Relaxed structures: Lu3Ti on amorphous Al2O3

The learned potential PET-MAD made the oxide and the electrode by melting and quenching. DFT then relaxed the atoms toward forces of 0.1 eV/Å.

A periodic stack of oxide and electrode (Al58Lu34O87Ti11), relaxed in r2SCAN:
190
Lattice="10.5 0 0 0 10.5 0 0 0 26.5978" pbc="T T T"
O 7.021 8.729 0.013
Al 0.64 0.667 0.127
Al 8.883 8.844 0.099
Al 2.793 6.245 0.28
O 3.596 4.532 0.38
O 6.243 3.626 0.541
O 4.17 1.507 0.623
Al 3.023 2.867 0.74
O 9.013 4.886 0.687
O 6.321 6.125 0.743
Al 5.898 1.912 0.766
Al 3.698 10.251 0.968
O 1.892 10.077 1.065
O 1.212 6.276 1.194
Al 5.857 7.855 1.234
Al 7.35 4.814 1.348
Al 1.22 8.258 1.276
O 4.065 7.194 1.372
O 9.909 8.419 1.546
O 10.361 1.525 1.799
Al 10.23 5.582 1.828
O 5.14 9.634 1.868
O 6.38 1.452 2.394
O 2.584 2.755 2.434
O 6.906 8.021 2.704
Al 0.859 2.578 2.824
O 0.251 4.254 2.871
Al 6.532 10.127 2.931
O 7.364 4.314 3.024
O 9.162 6.431 2.988
O 1.997 7.987 2.968
O 8.358 10.085 2.964
Al 3.529 7.029 3.059
Al 8.944 8.31 3.231
Al 9.319 1.051 3.263
O 3.377 5.387 3.415
Al 6.608 2.783 3.563
Al 3.339 3.748 3.753
O 0.261 1.637 4.247
O 8.022 1.948 4.291
O 4.923 2.98 4.269
Al 8.063 5.614 4.261
Al 6.272 7.747 4.379
O 4.397 7.818 4.382
O 10.317 9.02 4.382
Al 1.194 7.923 4.507
Al 0.443 4.722 4.603
O 6.255 9.595 4.619
O 6.273 5.935 4.724
O 1.853 3.58 4.777
O 8.094 7.482 4.98
O 9.262 4.609 5.157
O 0.761 6.338 5.19
Al 1.346 2.069 5.728
Al 4.755 2.522 6.049
Al 10.244 9.915 5.984
Al 7.859 1.74 6.066
Al 3.765 7.943 6.13
O 1.989 8.166 6.085
O 3.166 1.782 6.206
O 6.091 1.303 6.258
Al 5.429 5.782 6.31
Al 5.944 10.019 6.294
O 1.19 0.353 6.39
O 8.88 0.404 6.481
O 4.235 9.627 6.616
O 5.12 4.088 6.751
Al 8.233 7.391 6.84
O 0.325 3.071 6.857
O 7.853 3.268 6.857
Al 9.372 4.178 6.995
Al 0.566 7.08 6.962
O 9.847 8.477 6.99
O 7.038 8.897 7.189
Al 2.86 0.261 7.312
O 9.551 6.025 7.286
O 6.85 6.219 7.354
Lu 6.573 4.036 8.466
O 1.204 6.815 8.588
Lu 8.692 9.906 8.651
Lu 5.9 7.741 8.828
Lu 0.805 2.18 8.86
Lu 2.96 5.857 9.432
Lu 9.653 5.783 9.614
Lu 0.96 8.254 10.31
Lu 3.025 0.007 10.464
Lu 6.303 0.787 10.479
Lu 8.634 2.926 10.686
Lu 3.829 3.139 10.951
Lu 6.27 5.518 11.379
Ti 0.783 3.581 11.463
Lu 7.675 8.279 11.466
Lu 10.409 0.49 11.698
Ti 4.481 7.942 11.734
Ti 9.292 5.134 12.539
Ti 4.771 0.123 12.713
Lu 2.185 5.788 12.65
Lu 6.217 2.973 13.175
Lu 10.271 7.963 13.472
Lu 2.541 9.196 13.637
Lu 7.57 0.054 13.705
Lu 2.287 2.119 13.681
Ti 4.856 5.7 14.018
Lu 9.396 2.522 14.081
Ti 5.369 8.479 14.403
Lu 7.707 6.513 14.517
Lu 0.367 4.907 15.337
Lu 5.131 1.08 15.483
Ti 2.97 6.789 15.505
Ti 0.333 0.012 15.709
Ti 8.657 9.056 15.969
Lu 3.66 3.818 16.14
Lu 6.884 4.084 16.247
Ti 5.304 6.677 16.47
Lu 0.524 7.724 16.725
Al 6.287 9.409 16.997
Lu 8.246 1.343 17.052
Lu 3.201 9.366 17.231
Lu 0.992 2.233 17.93
Lu 8.031 6.843 18.077
Ti 10.04 9.899 18.292
Lu 2.715 5.726 18.412
Lu 4.607 1.513 18.75
Al 5.635 4.367 18.867
O 3.476 10.248 19.218
O 0.914 0.405 19.614
O 4.397 5.434 19.732
O 7.241 7.642 19.844
O 0.241 2.923 19.879
Al 0.483 7.208 19.899
Lu 6.975 9.759 19.903
O 5.507 2.915 20.123
Al 9.976 1.296 20.238
O 1.388 5.655 20.151
O 9.181 9.994 20.321
Al 2.187 9.947 20.358
O 1.776 8.235 20.913
Al 0.92 4.123 20.953
Al 3.817 4.9 21.245
O 9.636 7.282 21.21
O 2.595 3.603 21.382
Al 7.794 7.142 21.407
O 5.411 9.714 21.495
O 7.137 1.071 21.618
Al 9.523 8.995 21.708
Al 5.894 2.562 21.842
O 2.456 0.132 21.999
O 10.021 1.419 22.092
O 6.99 5.963 22.273
O 7.845 8.769 22.257
O 4.834 4.053 22.438
O 0.113 4.571 22.391
O 3.44 6.152 22.486
Al 2.31 7.529 22.471
O 4.547 1.56 22.671
Al 8.41 1.786 22.7
Al 6.794 10.116 22.73
Al 4.163 10.219 22.661
Al 3.255 2.774 22.829
O 7.353 3.201 22.846
O 0.144 9.466 22.91
Al 0.982 0.555 23.117
Al 7.248 4.85 23.518
O 3.236 8.699 23.495
O 1.724 2.093 23.564
O 0.989 7.114 23.633
Al 10.464 5.63 23.698
Al 4.268 5.225 23.837
O 8.052 0.509 23.897
O 5.585 9.902 23.979
O 3.167 3.896 24.316
O 8.765 5.282 24.361
Al 0.43 8.688 24.517
O 5.856 4.936 24.682
Al 1.61 3.251 24.862
O 0.992 10.397 24.987
O 0.565 4.633 25.157
Al 3.433 8.198 25.161
O 3.942 6.443 25.335
O 9.089 2.614 25.389
O 9.619 8.036 25.392
Al 8.346 1.091 25.522
Al 9.392 4.266 25.663
Al 5.98 9.849 25.652
O 4.315 9.396 26.109
O 6.677 0.91 26.174
O 2.028 7.887 26.201
O 1.615 2.314 26.401
Al 5.27 5.043 26.353
O 9.358 0.064 26.515

A periodic stack of oxide and electrode (Al58Lu34O87Ti11), relaxed in r2SCAN:
190
Lattice="10.5 0 0 0 10.5 0 0 0 25.9957" pbc="T T T"
O 1.726 4.944 0.104
O 5.253 2.502 0.23
O 0.318 7.451 0.221
O 4.56 5.344 0.469
Al 6.528 8.665 0.453
O 6.34 10.351 0.533
O 7.427 4.309 0.558
O 0.992 1.733 0.802
Al 5.77 4.126 0.848
O 8.197 8.206 0.885
Al 1.219 3.463 1.074
O 5.068 7.914 1.13
Al 6.173 1.347 1.279
Al 2.991 5.342 1.299
O 0.852 9.674 1.3
Al 8.527 3.639 1.697
O 7.807 1.925 1.832
O 10.279 4.002 1.924
O 2.811 3.702 2.002
O 2.331 6.787 2.042
Al 0.828 7.928 1.961
Al 1.09 0.635 2.278
O 9.877 6.929 2.645
O 5.047 1.458 2.657
O 5.517 4.065 2.669
Al 8.299 7.758 2.729
O 6.743 6.788 2.843
Al 5.152 7.588 2.839
Al 8.48 0.786 3
Al 4.068 2.964 3.041
O 2.595 0.781 3.073
O 10.176 1.002 3.235
O 8.307 4.548 3.199
O 8.087 9.567 3.162
Al 4.124 0.168 3.49
Al 6.703 5.13 3.536
Al 10.033 5.262 3.452
O 4.261 6.353 3.779
O 1.389 8.297 3.767
O 4.85 9.066 3.754
Al 2.423 6.777 3.861
O 1.27 5.418 4.07
O 8.112 1.302 4.666
O 3.603 3.13 4.739
O 8.265 7.639 4.705
Al 8.294 9.34 4.949
O 4.629 0.54 5.14
Al 9.902 1.291 5.189
O 0.705 2.35 5.244
O 6.743 5.297 5.318
O 9.677 5.414 5.282
Al 0.858 8.904 5.367
O 9.906 9.943 5.398
Al 4.464 6.244 5.621
O 2.726 6.753 5.686
Al 5.2 9.443 5.692
Al 2.051 3.146 5.842
Al 0.887 5.854 5.821
Al 8.257 6.285 5.831
Al 4.407 2.045 5.938
O 6.965 9.893 5.984
O 2.173 9.762 6.126
O 5.242 7.716 6.158
Al 7.36 1.202 6.351
O 6.057 2.487 6.409
O 0.434 7.51 6.411
O 1.575 4.543 6.8
O 4.634 4.932 6.783
O 9.037 1.586 6.925
O 2.953 1.987 6.901
Al 6.351 4.299 6.873
Al 2.054 0.498 7.485
O 8.079 6.923 7.47
Lu 3.005 8.168 7.53
O 4.727 9.727 7.463
Lu 6.537 8.442 8.123
Al 9.167 3.045 8.294
Lu 10.151 7.615 8.458
Lu 9.36 0.276 8.735
Lu 1.057 4.649 8.9
Lu 4.376 5.214 8.994
Lu 6.313 2.563 9.294
Lu 7.858 5.47 9.265
Ti 4.305 10.318 9.263
Ti 1.575 9.645 9.621
Lu 1.278 1.744 10.353
Ti 1.98 7.138 10.477
Lu 6.964 10.44 10.916
Lu 4.801 7.837 10.982
Ti 10.409 9.038 11.245
Lu 8.788 2.748 11.459
Lu 4.44 1.67 11.679
Lu 2.919 4.405 11.934
Lu 6.159 4.668 11.925
Lu 10.438 5.566 11.984
Lu 7.951 7.668 12.003
Lu 2.437 9.914 12.415
Lu 0.959 2.449 13.497
Lu 9.32 0.081 13.625
Ti 6.586 1.855 13.639
Lu 2.886 7.079 13.63
Ti 10.377 7.759 13.925
Lu 5.316 9.708 13.878
Ti 8.299 5.653 14.082
Ti 3.931 1.912 14.629
Lu 5.463 4.528 15.067
Ti 0.191 5.093 15.093
Lu 8.665 2.966 15.387
Lu 7.927 8.472 15.566
Lu 1.953 10.037 15.591
Ti 2.514 5.362 15.914
Ti 1.64 2.742 16.08
Lu 4.887 7.461 16.559
Lu 6.202 0.712 16.663
Lu 8.047 5.662 17.103
Lu 0.226 7.585 17.145
Lu 9.828 0.69 17.517
Lu 3.926 3.708 17.995
Al 8.007 2.976 18.351
Lu 0.595 4.181 18.375
Al 2.826 6.749 18.408
O 4.351 7.824 18.668
Al 1.679 9.662 18.831
Lu 7.609 8.572 18.947
O 5.908 10.172 19.022
O 9.606 2.454 19.08
O 2.683 5.163 19.341
O 1.783 7.87 19.438
O 1.7 2.576 19.614
O 3.151 10.401 19.636
O 0.375 0.236 19.708
O 6.851 2.409 19.678
O 9.636 8.27 19.688
Al 4.52 9.259 19.677
Al 9.527 6.463 19.774
O 7.706 6.569 19.981
Al 6.83 0.719 20.119
O 4.277 2.688 20.111
O 8.254 10.269 20.233
Al 2.96 1.556 20.323
Al 0.217 1.953 20.32
O 5.188 5.048 20.747
Al 9.881 9.65 20.772
Al 5.791 3.31 20.869
Al 3.369 5.079 20.924
Al 6.811 5.707 21.183
Al 1.484 7.457 21.209
O 10.453 6.46 21.368
O 4.969 8.878 21.36
O 7.497 4.082 21.536
O 3.127 6.76 21.549
O 1.052 9.069 21.641
O 6.033 0.892 21.696
O 2.2 1.189 21.925
O 10.453 2.783 21.881
O 2.701 4.056 22.222
O 9.791 0.006 22.364
O 6.388 6.916 22.414
Al 4.53 7.366 22.505
Al 8.873 3.408 22.551
O 5.367 3.327 22.754
Al 5.46 9.967 22.771
Al 1.065 10.429 22.825
Al 1.693 2.604 22.971
Al 10.058 6.225 23.127
Al 6.267 1.913 23.16
O 8.019 1.924 23.414
O 7.207 9.567 23.356
Al 3.978 4.199 23.486
O 9.302 4.748 23.5
O 1.161 6.488 23.642
Al 7.307 7.789 23.627
Al 8.653 0.198 23.667
O 4.331 8.791 23.678
O 4.391 5.91 23.826
O 5.182 0.84 24.005
O 9.004 7.524 24.004
O 0.881 1.411 24.052
O 1.453 9.488 24.304
O 3.142 2.894 24.376
Al 3.061 9.149 24.884
O 6.306 7.566 25.044
O 9.522 10.136 25.142
Al 4.057 1.581 25.157
Al 1.501 6.552 25.287
Al 4.712 6.824 25.45
Al 0.938 0.336 25.537
O 3.026 7.483 25.52
Al 9.465 8.38 25.598
O 3.1 0.229 25.706

A periodic stack of oxide and electrode (Al58Lu34O87Ti11), relaxed in r2SCAN:
190
Lattice="10.5 0 0 0 10.5 0 0 0 26.8123" pbc="T T T"
O 1.593 1.664 0.138
Al 1.396 8.518 0.353
Al 3.589 1.671 0.456
O 5.51 7.963 0.526
O 7.868 9.874 0.474
O 4.571 3.149 0.649
Al 9.21 5.651 0.616
O 4.882 0.34 0.748
O 7.228 2.017 0.692
Al 1.931 5.912 0.807
O 8.656 3.981 0.9
Al 4.277 9.189 0.956
Al 6.602 0.455 1.086
O 8.149 6.857 1.124
Al 6.271 3.523 1.205
Al 9.517 9.961 1.278
O 0.27 5.493 1.414
O 9.759 1.217 1.525
Al 6.532 6.936 1.64
O 2.182 7.478 1.687
O 0.956 9.824 1.712
Al 1.12 1.197 1.817
O 5.724 5.302 1.798
Al 8.747 2.612 2.009
O 2.835 1.731 2.227
O 2.481 4.883 2.307
Al 4.184 5.206 2.708
O 3.782 9.302 2.661
O 6.445 10.415 2.834
O 7.174 2.896 2.925
Al 0.8 4.665 2.939
O 9.254 9.375 3.003
O 10.239 3.208 3.119
O 6.543 7.898 3.079
Al 2.873 7.869 3.245
Al 0.464 9.63 3.446
O 4.143 6.716 3.631
O 0.809 0.801 3.721
Al 3.446 2.474 3.727
O 4.53 3.92 3.848
Al 7.653 9.415 3.806
Al 4.876 10.125 3.768
O 4.769 1.329 4.218
O 1.434 8.4 4.204
Al 6.556 1.952 4.297
O 0.735 5.392 4.54
Al 0.452 2.29 4.556
O 2.034 3.105 4.62
Al 5.846 7.493 4.636
O 7.718 0.662 4.825
O 4.82 8.934 5.106
O 7.468 8.331 5.208
Al 5.204 4.411 5.485
O 6.373 3.097 5.646
O 5.811 6.088 5.719
Al 2.151 4.933 5.764
Al 1.163 7.911 5.937
O 10.051 1.999 6.038
Al 10.083 5.371 5.964
O 8.64 4.529 6.076
O 2.433 6.716 6.159
O 10.071 7.158 6.205
Al 8.723 0.807 6.318
O 3.7 4.304 6.355
Al 8.606 8.17 6.529
O 9.282 9.741 6.718
O 1.857 9.287 6.76
O 0.826 4.4 6.87
Al 7.596 3.488 6.987
Lu 3.821 8.315 7.044
O 7.691 1.695 7.512
Al 6.169 6.315 7.589
O 1.715 1.813 7.718
Al 0.206 2.84 7.69
O 7.671 7.337 7.742
O 6.476 4.57 7.823
Al 2.125 0.042 8.028
Lu 3.373 3.142 8.142
Lu 5.702 0.745 8.306
Lu 6.956 8.383 9.475
Lu 8.57 1.572 9.85
Lu 6.243 4.426 9.951
Ti 1.563 1.576 10.106
Lu 4.142 6.918 10.192
Ti 3.579 9.982 10.213
Lu 9.8 4.559 10.392
Ti 4.499 2.059 10.537
Lu 0.384 9.351 10.684
Lu 2.365 3.983 11.172
Ti 6.014 10.498 11.341
Lu 1.473 6.653 12.328
Lu 7.207 6.929 12.356
Lu 6.904 2.759 12.629
Lu 3.483 1.258 12.807
Lu 0.146 2.064 12.852
Lu 8.356 10.131 12.983
Lu 4.419 4.849 13.226
Ti 9.279 4.811 13.435
Lu 4.32 8.321 13.367
Ti 1.424 9.657 13.573
Ti 9.788 7.804 13.754
Lu 1.607 4.505 14.841
Ti 6.937 5.158 14.815
Lu 5.59 0.396 15.122
Ti 1.569 7.531 15.143
Lu 8.231 2.397 15.368
Lu 2.605 1.729 15.752
Ti 5.288 3.441 15.795
Lu 7.228 8.178 15.767
Ti 2.944 9.397 16.094
Lu 10.295 9.84 16.051
Lu 9.539 5.878 16.243
Lu 4.404 6.472 16.269
Lu 10.42 2.615 17.536
O 9.239 4.418 17.844
Lu 6.996 4.793 17.93
Lu 7.917 0.399 18.117
Lu 2.889 4.249 18.108
Lu 1.42 7.405 18.13
Lu 4.963 1.762 18.161
Lu 5.104 9.008 18.189
Al 8.195 7.721 18.632
Lu 2.066 0.273 19.058
O 3.218 2.375 19.334
O 1.087 5.504 19.364
Al 9.864 4.821 19.483
O 1.002 8.929 19.529
O 10.482 3.019 19.675
Al 4.593 5.997 19.853
O 8.665 0.826 20.164
O 7.844 8.429 20.542
O 8.527 4.165 20.692
Al 9.216 2.43 20.754
Al 2.19 5.598 20.835
O 6.204 5.976 20.798
Al 2.781 2.688 21.011
O 1.91 1.143 21.21
Al 0.852 8.437 21.16
Al 8.516 9.917 21.219
O 3.601 6.685 21.343
Al 6.802 7.467 21.613
O 0.946 6.744 21.666
O 1.935 4.095 21.797
Al 7.283 4.889 21.764
O 2.335 9.027 21.884
O 10.097 9.428 21.98
O 3.82 2.62 22.449
O 5.533 8.459 22.361
Al 2.435 0.155 22.515
O 9.341 2.106 22.521
Al 3.754 8.074 22.459
O 7.483 10.366 22.558
O 7.741 6.394 22.738
O 6.573 3.721 22.757
O 4.025 10.385 23.202
Al 0.709 6.226 23.328
Al 5.834 10.123 23.309
Al 5.305 2.788 23.447
O 9.952 5.005 23.433
Al 2.722 3.847 23.485
Al 8.093 1.25 23.715
Al 10.073 3.266 23.707
Al 10.36 9.435 23.744
O 2.229 5.558 23.94
O 1.325 0.022 24.043
O 6.267 1.361 23.971
O 10.199 7.61 24.003
O 1.283 2.84 24.208
Al 8.725 6.445 24.247
O 3.232 8.094 24.194
O 4.207 3.709 24.557
O 9.03 10.276 24.587
O 8.8 2.635 24.845
O 5.498 9.348 24.977
Al 3.703 9.773 24.953
Al 1.731 1.428 25.215
O 4.919 6.323 25.215
Al 3.034 6.577 25.203
O 7.67 7.727 25.164
O 3.437 1.045 25.466
Al 5.906 7.718 25.553
O 8.904 5.369 25.682
Al 8.561 9.091 25.853
Al 8.094 3.75 25.998
Al 4.72 4.561 26.023
O 1.516 7.02 26.179
O 6.456 4.225 26.271
O 3.197 5.3 26.577
O 2.975 9.229 26.585
O 10.138 8.945 26.699
